Relaxed structures from a DFT study of a Si vacancy near the interface of pseudomorphic Si0.5Ge0.5 on Si(001)

They can include metastable forms and reference structures, such as a clean host or a free molecule. Learned potentials proposed many of the starting structures, and made any amorphous part.

A periodic cell (Ge60Si179, charge -1, net moment 1 μB), relaxed in r2SCAN:
239
Lattice="12.174 0 0 0 12.174 0 0 0 33.1968" pbc="T T T"
Ge 7.909 0.598 0.708
Si 11.588 1.82 0.69
Si 3.044 3.025 0.745
Si 6.672 4.268 0.689
Ge 10.341 5.476 0.68
Ge 1.831 6.672 0.725
Si 5.464 7.966 0.702
Ge 9.117 9.164 0.715
Ge 0.627 10.315 0.709
Si 4.269 11.572 0.737
Ge 0.023 0.021 2.123
Si 3.655 1.208 2.121
Ge 7.25 2.456 2.125
Ge 10.993 3.633 2.11
Si 2.414 4.823 2.124
Ge 6.072 6.113 2.07
Ge 9.785 7.32 2.146
Si 1.226 8.5 2.13
Si 4.891 9.763 2.111
Si 8.482 10.962 2.141
Si 1.865 0.612 3.52
Si 5.442 1.795 3.53
Ge 9.128 3.046 3.536
Si 0.623 4.267 3.526
Ge 4.226 5.484 3.518
Ge 7.897 6.734 3.542
Si 11.638 7.888 3.529
Ge 3.051 9.147 3.518
Si 6.682 10.365 3.523
Ge 10.319 11.556 3.524
Si 6.076 -0.001 4.911
Ge 1.224 2.431 4.933
Si 0.035 6.078 4.898
Si 3.645 7.314 4.923
Si 7.285 8.568 4.914
Ge 10.993 9.701 4.928
Si 2.454 10.998 4.913
Ge 9.725 1.212 5.003
Ge 4.862 3.625 4.954
Ge 8.502 4.879 4.978
Si 7.846 0.62 6.336
Ge 10.406 5.494 6.349
Ge 1.846 6.669 6.341
Ge 5.473 7.916 6.31
Ge 9.12 9.089 6.343
Si 4.254 11.588 6.277
Si 11.589 1.817 6.37
Si 3.025 3.063 6.361
Si 6.688 4.226 6.362
Ge 0.641 10.419 6.362
Ge 3.624 1.207 7.718
Si 7.264 2.42 7.722
Si 11.026 3.64 7.702
Ge 4.85 9.792 7.725
Ge 8.542 10.991 7.736
Si 12.17 0.05 7.805
Si 2.476 4.849 7.768
Ge 6.087 6.061 7.763
Si 9.721 7.277 7.78
Ge 1.202 8.528 7.776
Ge 9.168 3.046 9.032
Si 5.445 1.846 9.1
Si 7.92 6.69 9.145
Si 1.814 0.623 9.177
Ge 0.638 4.244 9.175
Si 4.271 5.424 9.169
Ge 11.513 7.917 9.217
Ge 3.045 9.15 9.213
Ge 6.702 10.382 9.178
Si 10.357 11.578 9.158
Si 4.87 3.598 10.534
Ge 8.496 4.836 10.52
Ge 6.118 0.11 10.583
Ge 9.698 1.235 10.554
Si 1.269 2.42 10.597
Si 0.021 6.076 10.586
Ge 3.677 7.237 10.597
Ge 7.318 8.502 10.588
Si 10.897 9.793 10.575
Si 2.419 11.009 10.562
Ge 0.584 10.391 11.95
Si 7.796 1.077 12.01
Ge 11.573 1.855 11.975
Si 3.091 3.006 11.968
Ge 6.83 3.74 11.954
Ge 10.331 5.517 11.956
Si 1.825 6.62 11.977
Si 5.546 7.733 11.986
Si 9.07 9.346 11.982
Ge 4.254 11.585 11.972
Ge 9.649 7.422 13.35
Ge 1.22 8.487 13.334
Ge 4.936 9.65 13.33
Si 8.477 11.265 13.332
Si -0.001 0.028 13.389
Si 3.808 1.276 13.409
Si 2.422 4.807 13.362
Ge 6.142 5.801 13.374
Ge 10.807 3.647 13.456
Ge 1.895 0.641 14.718
Ge 5.811 1.936 14.698
Si 8.835 2.962 14.726
Si 0.58 4.249 14.738
Si 10.339 11.623 14.745
Si 4.234 5.38 14.782
Si 7.904 6.622 14.774
Ge 11.528 7.958 14.786
Ge 3.08 9.067 14.778
Ge 6.739 10.431 14.761
Si 8.517 4.816 16.147
Ge 7.313 8.496 16.143
Si 6.066 0.058 16.183
Ge 9.706 1.264 16.166
Ge 1.219 2.463 16.18
Si 4.881 3.604 16.172
Ge 12.171 6.062 16.168
Si 3.675 7.221 16.158
Si 10.925 9.81 16.151
Ge 2.454 10.956 16.178
Si 6.682 4.277 17.532
Si 10.315 5.441 17.541
Si 1.852 6.684 17.546
Si 5.459 7.896 17.539
Si 9.15 9.132 17.542
Si 0.576 10.36 17.535
Si 7.887 0.583 17.565
Si 11.555 1.833 17.568
Si 3.078 3.05 17.562
Si 4.291 11.578 17.564
Si 12.168 0.003 18.915
Si 3.651 1.217 18.922
Si 7.296 2.44 18.897
Si 10.95 3.65 18.926
Si 2.443 4.866 18.922
Si 6.09 6.088 18.912
Si 9.748 7.293 18.893
Si 1.212 8.523 18.885
Si 4.865 9.73 18.903
Si 8.514 10.942 18.916
Si 1.823 0.606 20.276
Si 5.48 1.832 20.275
Si 9.118 3.038 20.274
Si 0.609 4.262 20.277
Si 4.265 5.482 20.28
Si 7.918 6.7 20.265
Si 11.571 7.901 20.26
Si 3.034 9.133 20.261
Si 6.691 10.33 20.273
Si 10.342 11.559 20.273
Si 9.732 1.212 21.634
Si 1.214 2.433 21.635
Si 4.87 3.654 21.64
Si 8.52 4.871 21.63
Si 0.001 6.086 21.637
Si 3.646 7.309 21.631
Si 7.305 8.515 21.639
Si 10.959 9.73 21.626
Si 2.432 10.954 21.634
Si 6.086 12.169 21.627
Si 7.909 0.602 22.994
Si 11.56 1.824 22.994
Si 3.041 3.043 22.995
Si 6.697 4.263 22.997
Si 10.346 5.478 22.994
Si 1.826 6.696 22.997
Si 5.475 7.911 22.994
Si 9.134 9.126 22.994
Si 0.606 10.344 22.994
Si 4.261 11.564 22.991
Si 3.651 1.216 24.354
Si 7.305 2.432 24.354
Si 10.954 3.651 24.357
Si 2.433 4.869 24.358
Si 6.084 6.086 24.359
Si 9.739 7.301 24.359
Si 1.215 8.521 24.359
Si 4.87 9.738 24.354
Si 8.523 10.952 24.357
Si 12.17 12.172 24.355
Si 1.824 0.611 25.714
Si 5.478 1.825 25.714
Si 9.13 3.04 25.718
Si 0.606 4.263 25.719
Si 4.259 5.475 25.719
Si 7.912 6.693 25.72
Si 11.563 7.913 25.722
Si 3.043 9.131 25.715
Si 6.695 10.344 25.717
Si 10.346 11.564 25.72
Si 9.739 1.216 27.084
Si 1.218 2.438 27.078
Si 4.871 3.648 27.08
Si 8.52 4.865 27.082
Si 12.172 6.088 27.084
Si 3.648 7.303 27.076
Si 7.303 8.519 27.08
Si 10.954 9.74 27.084
Si 2.435 10.959 27.074
Si 6.086 12.172 27.076
Si 7.908 0.607 28.441
Si 11.569 1.827 28.442
Si 3.045 3.045 28.441
Si 6.695 4.254 28.445
Si 10.345 5.476 28.444
Si 1.826 6.699 28.444
Si 5.474 7.906 28.436
Si 9.125 9.131 28.445
Si 0.612 10.353 28.437
Si 4.26 11.566 28.437
Si 0.012 0.004 29.804
Si 3.652 1.218 29.801
Si 7.299 2.427 29.811
Si 10.959 3.65 29.807
Si 2.439 4.873 29.804
Si 6.079 6.081 29.801
Si 9.729 7.302 29.804
Si 1.218 8.531 29.801
Si 4.868 9.735 29.791
Si 8.519 10.96 29.806
Si 1.838 0.607 31.176
Si 5.466 1.827 31.174
Si 9.13 3.037 31.165
Si 0.619 4.254 31.163
Si 4.26 5.479 31.177
Si 7.897 6.696 31.165
Si 11.56 7.918 31.152
Si 3.05 9.134 31.162
Si 6.685 10.348 31.158
Si 10.355 11.573 31.155
Si 9.766 1.221 32.528
Si 1.236 2.435 32.542
Si 4.847 3.648 32.547
Si 8.484 4.856 32.514
Si 0.004 6.091 32.494
Si 3.668 7.319 32.529
Si 7.278 8.524 32.522
Si 10.955 9.746 32.505
Si 2.474 10.959 32.535
Si 6.059 12.164 32.523

A periodic cell (Ge60Si179, charge -1, net moment 1 μB), relaxed in r2SCAN:
239
Lattice="12.174 0 0 0 12.174 0 0 0 33.1968" pbc="T T T"
Ge 7.91 0.6 0.707
Si 11.589 1.822 0.691
Si 3.045 3.026 0.746
Si 6.673 4.269 0.689
Ge 10.343 5.476 0.682
Ge 1.832 6.673 0.727
Si 5.465 7.967 0.702
Ge 9.116 9.165 0.715
Ge 0.627 10.316 0.711
Si 4.27 11.574 0.738
Ge 0.025 0.023 2.125
Si 3.655 1.209 2.123
Ge 7.252 2.457 2.125
Ge 10.995 3.634 2.113
Si 2.416 4.824 2.126
Ge 6.073 6.114 2.071
Ge 9.784 7.322 2.144
Si 1.227 8.502 2.132
Si 4.893 9.765 2.11
Si 8.483 10.965 2.14
Si 1.866 0.614 3.524
Si 5.444 1.797 3.531
Ge 9.129 3.047 3.537
Si 0.626 4.267 3.53
Ge 4.228 5.485 3.52
Ge 7.899 6.734 3.542
Si 11.637 7.89 3.528
Ge 3.054 9.15 3.518
Si 6.684 10.367 3.523
Ge 10.321 11.558 3.524
Si 6.079 0.001 4.912
Ge 1.227 2.432 4.941
Si 0.031 6.08 4.897
Si 3.647 7.318 4.923
Si 7.286 8.57 4.911
Ge 10.995 9.704 4.926
Si 2.461 11 4.915
Ge 9.727 1.215 5.004
Ge 4.864 3.626 4.956
Ge 8.502 4.88 4.979
Si 7.849 0.622 6.338
Ge 1.843 6.673 6.334
Ge 5.475 7.923 6.309
Ge 9.121 9.09 6.339
Si 4.26 11.593 6.282
Si 11.588 1.819 6.376
Si 3.031 3.063 6.369
Si 6.689 4.228 6.364
Ge 10.405 5.492 6.354
Ge 0.646 10.419 6.357
Ge 3.642 1.212 7.733
Si 7.268 2.422 7.724
Si 11.018 3.638 7.715
Ge 4.86 9.799 7.73
Ge 8.547 10.991 7.734
Si 0.007 0.047 7.8
Si 2.47 4.856 7.76
Ge 6.085 6.066 7.758
Si 9.72 7.279 7.779
Ge 1.204 8.531 7.775
Si 5.462 1.86 9.123
Ge 9.159 3.042 9.052
Si 7.918 6.691 9.142
Si 10.372 11.566 9.148
Si 1.821 0.627 9.177
Ge 0.64 4.243 9.175
Si 4.258 5.441 9.155
Ge 11.517 7.911 9.214
Ge 3.048 9.16 9.211
Ge 6.71 10.398 9.187
Ge 9.714 1.211 10.546
Si 4.868 3.636 10.524
Ge 8.463 4.837 10.528
Ge 6.163 0.132 10.61
Si 1.276 2.422 10.598
Si 0.013 6.068 10.588
Ge 3.669 7.248 10.594
Ge 7.318 8.505 10.582
Si 10.909 9.785 10.573
Si 2.433 11.019 10.565
Ge 0.597 10.391 11.947
Ge 11.582 1.842 11.969
Si 3.097 3.027 11.961
Ge 6.783 3.782 11.986
Ge 10.316 5.494 11.95
Si 1.817 6.622 11.974
Si 5.532 7.768 11.982
Si 9.088 9.307 11.979
Ge 4.277 11.608 11.971
Si 7.874 1.04 12.062
Ge 9.651 7.393 13.349
Ge 1.22 8.487 13.334
Ge 4.936 9.675 13.329
Si 8.517 11.213 13.322
Si 0.026 0.027 13.388
Si 3.849 1.307 13.396
Ge 10.758 3.61 13.442
Si 2.396 4.808 13.362
Ge 6.109 5.847 13.359
Ge 1.929 0.655 14.717
Ge 5.834 1.979 14.742
Si 8.761 2.881 14.71
Si 0.543 4.234 14.731
Si 10.366 11.601 14.745
Si 4.212 5.4 14.778
Si 7.886 6.616 14.766
Ge 11.527 7.947 14.783
Ge 3.082 9.075 14.775
Ge 6.758 10.425 14.754
Si 8.483 4.784 16.116
Ge 7.314 8.49 16.145
Si 6.093 0.055 16.178
Ge 9.704 1.235 16.165
Ge 1.214 2.463 16.174
Si 4.865 3.638 16.186
Ge 12.16 6.052 16.165
Si 3.664 7.23 16.16
Si 10.935 9.796 16.155
Ge 2.461 10.961 16.176
Si 6.675 4.283 17.543
Si 10.294 5.419 17.518
Si 1.842 6.682 17.544
Si 5.456 7.896 17.539
Si 9.151 9.127 17.542
Si 0.583 10.359 17.535
Si 7.895 0.571 17.58
Si 11.552 1.829 17.563
Si 3.065 3.053 17.565
Si 4.3 11.585 17.555
Si 12.165 0 18.911
Si 3.652 1.219 18.918
Si 7.293 2.437 18.897
Si 10.943 3.645 18.919
Si 2.438 4.869 18.923
Si 6.087 6.094 18.92
Si 9.739 7.278 18.88
Si 1.211 8.521 18.885
Si 4.868 9.734 18.899
Si 8.517 10.93 18.926
Si 1.821 0.606 20.271
Si 5.478 1.831 20.275
Si 9.115 3.035 20.273
Si 0.603 4.261 20.273
Si 4.262 5.481 20.282
Si 7.917 6.7 20.268
Si 11.564 7.893 20.251
Si 3.035 9.134 20.257
Si 6.689 10.326 20.278
Si 10.343 11.556 20.276
Si 9.731 1.211 21.634
Si 1.211 2.432 21.631
Si 4.868 3.653 21.64
Si 8.519 4.869 21.63
Si 12.172 6.085 21.635
Si 3.646 7.31 21.63
Si 7.305 8.513 21.643
Si 10.956 9.723 21.622
Si 2.43 10.953 21.63
Si 6.084 12.168 21.627
Si 7.908 0.601 22.995
Si 11.559 1.823 22.993
Si 3.038 3.042 22.994
Si 6.695 4.262 22.997
Si 10.344 5.476 22.994
Si 1.824 6.697 22.994
Si 5.473 7.909 22.996
Si 9.133 9.125 22.996
Si 0.604 10.34 22.989
Si 4.258 11.563 22.99
Si 3.649 1.216 24.352
Si 7.304 2.431 24.355
Si 10.954 3.651 24.356
Si 2.431 4.869 24.355
Si 6.082 6.085 24.36
Si 9.738 7.3 24.36
Si 1.214 8.52 24.358
Si 4.868 9.738 24.354
Si 8.522 10.952 24.357
Si 12.169 12.169 24.352
Si 1.822 0.609 25.713
Si 5.476 1.824 25.714
Si 9.129 3.04 25.718
Si 0.605 4.263 25.718
Si 4.257 5.474 25.719
Si 7.911 6.693 25.72
Si 11.563 7.913 25.722
Si 3.042 9.13 25.715
Si 6.694 10.344 25.717
Si 10.345 11.564 25.72
Si 9.739 1.216 27.084
Si 1.217 2.437 27.077
Si 4.87 3.648 27.079
Si 8.52 4.864 27.082
Si 12.172 6.088 27.084
Si 3.648 7.303 27.076
Si 7.302 8.519 27.081
Si 10.954 9.74 27.084
Si 2.434 10.959 27.074
Si 6.085 12.172 27.075
Si 7.908 0.608 28.44
Si 11.569 1.827 28.442
Si 3.044 3.045 28.44
Si 6.694 4.254 28.445
Si 10.345 5.476 28.444
Si 1.825 6.7 28.444
Si 5.473 7.906 28.436
Si 9.125 9.132 28.445
Si 0.611 10.353 28.438
Si 4.259 11.566 28.436
Si 0.012 0.005 29.804
Si 3.651 1.218 29.801
Si 7.299 2.428 29.811
Si 10.959 3.651 29.807
Si 2.439 4.873 29.804
Si 6.079 6.081 29.802
Si 9.73 7.302 29.804
Si 1.218 8.532 29.802
Si 4.868 9.735 29.791
Si 8.519 10.961 29.806
Si 1.838 0.608 31.177
Si 5.466 1.828 31.174
Si 9.131 3.038 31.165
Si 0.619 4.255 31.164
Si 4.26 5.479 31.177
Si 7.898 6.696 31.165
Si 11.561 7.919 31.152
Si 3.05 9.135 31.163
Si 6.684 10.349 31.158
Si 10.355 11.575 31.155
Si 9.768 1.223 32.529
Si 1.237 2.437 32.542
Si 4.848 3.648 32.548
Si 8.485 4.856 32.515
Si 0.005 6.092 32.495
Si 3.669 7.32 32.53
Si 7.279 8.524 32.521
Si 10.956 9.748 32.506
Si 2.474 10.96 32.536
Si 6.059 12.165 32.524

A periodic cell (Ge60Si179, charge -2, net moment 2 μB), relaxed in r2SCAN:
239
Lattice="12.174 0 0 0 12.174 0 0 0 33.1968" pbc="T T T"
Ge 7.91 0.599 0.71
Si 11.589 1.822 0.691
Si 3.044 3.025 0.746
Si 6.673 4.269 0.69
Ge 10.343 5.475 0.684
Ge 1.832 6.673 0.729
Si 5.466 7.966 0.704
Ge 9.116 9.165 0.718
Ge 0.627 10.316 0.714
Si 4.269 11.574 0.739
Ge 0.024 0.025 2.127
Si 3.655 1.209 2.126
Ge 7.251 2.457 2.128
Ge 10.994 3.632 2.117
Si 2.414 4.821 2.127
Ge 6.073 6.112 2.073
Ge 9.784 7.321 2.147
Si 1.228 8.501 2.136
Si 4.893 9.764 2.111
Si 8.483 10.965 2.144
Si 1.865 0.615 3.527
Si 5.444 1.795 3.535
Ge 9.128 3.046 3.543
Si 0.626 4.265 3.535
Ge 4.227 5.48 3.52
Ge 7.899 6.732 3.546
Si 11.636 7.887 3.532
Ge 3.056 9.149 3.521
Si 6.682 10.366 3.526
Ge 10.321 11.559 3.527
Si 6.079 0 4.917
Ge 1.226 2.431 4.95
Si 0.028 6.076 4.903
Si 3.645 7.312 4.922
Si 7.285 8.568 4.913
Ge 10.995 9.704 4.928
Si 2.464 11.001 4.917
Ge 9.725 1.213 5.01
Ge 4.864 3.624 4.961
Ge 8.5 4.878 4.986
Si 7.848 0.619 6.345
Ge 1.844 6.668 6.338
Ge 5.473 7.91 6.308
Ge 9.121 9.091 6.341
Si 4.26 11.596 6.29
Si 11.584 1.819 6.384
Si 3.033 3.06 6.377
Si 6.688 4.224 6.373
Ge 10.404 5.486 6.363
Ge 0.649 10.418 6.357
Ge 3.651 1.216 7.749
Si 7.268 2.419 7.735
Si 11.007 3.631 7.731
Ge 4.856 9.787 7.722
Ge 8.545 10.987 7.741
Si 0.007 0.043 7.801
Si 2.474 4.854 7.769
Ge 6.085 6.061 7.769
Si 9.717 7.28 7.78
Ge 1.204 8.528 7.775
Si 5.47 1.867 9.146
Ge 9.15 3.035 9.077
Si 7.925 6.684 9.146
Si 1.819 0.628 9.18
Ge 0.64 4.24 9.177
Si 4.264 5.426 9.173
Ge 11.517 7.907 9.213
Ge 3.047 9.157 9.211
Ge 6.699 10.382 9.181
Si 10.374 11.566 9.152
Ge 8.444 4.837 10.542
Ge 6.155 0.103 10.599
Ge 9.698 1.192 10.563
Si 1.276 2.421 10.605
Si 4.905 3.645 10.564
Si 0.016 6.067 10.589
Ge 3.674 7.249 10.597
Ge 7.316 8.498 10.58
Si 10.905 9.776 10.572
Si 2.426 11.016 10.564
Ge 10.322 5.483 11.942
Ge 0.591 10.386 11.945
Ge 11.574 1.837 11.971
Si 3.102 3.033 11.963
Si 1.82 6.623 11.974
Si 5.526 7.792 11.993
Si 9.093 9.274 11.982
Ge 4.26 11.62 11.968
Si 7.855 0.952 12.069
Ge 6.815 3.784 12.07
Ge 9.656 7.37 13.347
Ge 1.219 8.487 13.334
Ge 4.927 9.695 13.325
Si 8.52 11.162 13.312
Si 0.011 0.02 13.388
Si 3.828 1.309 13.401
Ge 10.78 3.618 13.445
Si 2.412 4.816 13.365
Ge 6.102 5.881 13.354
Ge 1.913 0.65 14.708
Ge 5.846 1.959 14.699
Si 8.772 2.952 14.698
Si 0.558 4.245 14.725
Si 10.349 11.603 14.741
Si 4.224 5.409 14.781
Si 7.881 6.629 14.769
Ge 11.524 7.95 14.783
Ge 3.081 9.076 14.774
Ge 6.751 10.426 14.758
Ge 9.688 1.262 16.136
Si 8.497 4.814 16.132
Ge 7.313 8.498 16.145
Si 6.079 0.061 16.172
Ge 1.214 2.466 16.169
Si 4.88 3.622 16.159
Ge 12.166 6.058 16.164
Si 3.663 7.231 16.163
Si 10.931 9.804 16.154
Ge 2.455 10.963 16.173
Si 11.541 1.831 17.546
Si 3.076 3.059 17.548
Si 6.676 4.283 17.531
Si 10.299 5.442 17.527
Si 1.843 6.689 17.548
Si 5.457 7.898 17.538
Si 9.148 9.136 17.542
Si 0.58 10.362 17.534
Si 7.889 0.583 17.563
Si 4.299 11.58 17.552
Si 12.162 0.009 18.904
Si 3.653 1.223 18.907
Si 7.293 2.442 18.889
Si 10.942 3.65 18.911
Si 2.44 4.868 18.916
Si 6.085 6.091 18.913
Si 9.744 7.294 18.887
Si 1.209 8.526 18.888
Si 4.864 9.734 18.899
Si 8.515 10.945 18.917
Si 1.822 0.61 20.262
Si 5.478 1.834 20.268
Si 9.115 3.04 20.267
Si 0.602 4.263 20.265
Si 4.261 5.484 20.278
Si 7.916 6.704 20.263
Si 11.565 7.904 20.259
Si 3.033 9.135 20.259
Si 6.689 10.333 20.271
Si 10.342 11.563 20.271
Si 9.731 1.216 21.631
Si 1.211 2.436 21.626
Si 4.868 3.655 21.636
Si 8.519 4.873 21.626
Si 12.172 6.087 21.631
Si 3.644 7.311 21.629
Si 7.304 8.518 21.638
Si 10.957 9.733 21.624
Si 2.43 10.959 21.627
Si 6.083 12.172 21.623
Si 7.907 0.605 22.991
Si 11.559 1.827 22.989
Si 3.037 3.045 22.99
Si 6.695 4.265 22.993
Si 10.344 5.48 22.991
Si 1.823 6.698 22.993
Si 5.473 7.912 22.993
Si 9.132 9.13 22.993
Si 0.605 10.347 22.989
Si 4.258 11.566 22.987
Si 3.648 1.219 24.35
Si 12.169 0.001 24.353
Si 7.303 2.435 24.352
Si 10.954 3.654 24.354
Si 2.431 4.87 24.355
Si 6.083 6.088 24.357
Si 9.737 7.304 24.357
Si 1.213 8.524 24.355
Si 4.868 9.741 24.352
Si 8.52 10.956 24.355
Si 1.823 0.613 25.713
Si 5.476 1.827 25.712
Si 9.129 3.042 25.716
Si 0.605 4.265 25.717
Si 4.258 5.476 25.717
Si 7.911 6.695 25.718
Si 11.562 7.916 25.72
Si 3.041 9.132 25.713
Si 6.693 10.346 25.715
Si 10.345 11.567 25.718
Si 6.085 0.001 27.074
Si 9.738 1.219 27.083
Si 1.217 2.44 27.077
Si 4.87 3.65 27.078
Si 8.52 4.867 27.081
Si 12.171 6.091 27.083
Si 3.648 7.305 27.075
Si 7.302 8.521 27.08
Si 10.953 9.742 27.082
Si 2.434 10.961 27.073
Si 7.907 0.61 28.44
Si 11.568 1.829 28.442
Si 3.044 3.047 28.44
Si 6.695 4.256 28.444
Si 10.345 5.478 28.444
Si 1.825 6.702 28.443
Si 5.473 7.908 28.436
Si 9.125 9.133 28.444
Si 0.611 10.355 28.437
Si 4.258 11.568 28.436
Si 0.011 0.006 29.804
Si 3.651 1.219 29.802
Si 7.299 2.429 29.811
Si 10.959 3.652 29.807
Si 2.439 4.875 29.804
Si 6.079 6.083 29.802
Si 9.729 7.304 29.804
Si 1.218 8.533 29.802
Si 4.867 9.736 29.791
Si 8.518 10.963 29.806
Si 1.837 0.608 31.177
Si 5.466 1.829 31.175
Si 9.13 3.039 31.165
Si 0.62 4.256 31.164
Si 4.26 5.481 31.178
Si 7.899 6.697 31.166
Si 11.56 7.92 31.153
Si 3.049 9.135 31.164
Si 6.684 10.35 31.159
Si 10.355 11.575 31.157
Si 9.767 1.223 32.529
Si 1.237 2.437 32.542
Si 4.847 3.649 32.549
Si 8.486 4.857 32.516
Si 0.005 6.092 32.496
Si 3.669 7.32 32.532
Si 7.279 8.525 32.522
Si 10.955 9.748 32.508
Si 2.473 10.96 32.538
Si 6.059 12.166 32.525
